Relaxed surfaces of K3Na3Ba2Sr4Ir18Ge18 (Cmm2)

Miller indices refer to the conventional cell with roughly a = 17.8 Å, b = 5.9 Å, c = 19.0 Å. A slab's termination, or an adsorbate's site, needn't be the most stable one. Unless it was free, the lattice is the bulk crystal's, which may come from another functional.

A (001) slab (2 Ba, 18 Ge, 18 Ir, 3 K, 3 Na and 4 Sr atoms), relaxed in r2SCAN with the first 18 atoms held:
48
Lattice="5.9286 0 0 2.9643 8.8959 0 0 0 32.0979" pbc="T T F"
Ba 2.964 0 13.534
Sr 5.929 2.954 13.519
Sr 2.964 5.942 13.519
Ge 2.964 2.994 15.035
Ge 5.929 5.902 15.035
Ge 0 0 15.104
Ir 1.482 1.516 16.332
Ir 4.447 1.516 16.332
Ir 1.482 4.448 16.331
Ir 4.446 4.448 16.331
Ir 4.446 7.38 16.332
Ir 7.411 7.38 16.332
Ge 2.964 0 17.557
Ge 5.929 2.995 17.627
Ge 2.964 5.901 17.627
Ba 0 0 19.128
Sr 2.964 2.954 19.142
Sr 5.929 5.942 19.142
K 0 0 7.898
K 2.964 2.963 7.884
K 5.929 5.933 7.884
Ge 2.964 0 9.444
Ge 5.929 2.981 9.437
Ge 2.964 5.915 9.437
Ir 1.483 1.496 10.743
Ir 4.446 1.497 10.744
Ir 4.447 7.399 10.744
Ir 7.41 7.399 10.743
Ir 1.482 4.448 10.767
Ir 4.446 4.448 10.766
Ge 0 0 11.969
Ge 2.964 2.975 12.012
Ge 5.928 5.92 12.012
Ge 5.929 2.976 20.643
Ge 2.964 5.92 20.643
Ge 2.964 0 20.685
Ir 1.482 1.496 21.927
Ir 4.447 1.496 21.927
Ir 1.482 4.448 21.905
Ir 4.446 4.448 21.904
Ir 4.446 7.4 21.927
Ir 7.411 7.4 21.927
Ge 0 0 23.244
Ge 2.964 2.979 23.252
Ge 5.928 5.917 23.252
Na 2.964 0 24.181
Na 5.929 2.969 24.19
Na 2.964 5.927 24.19
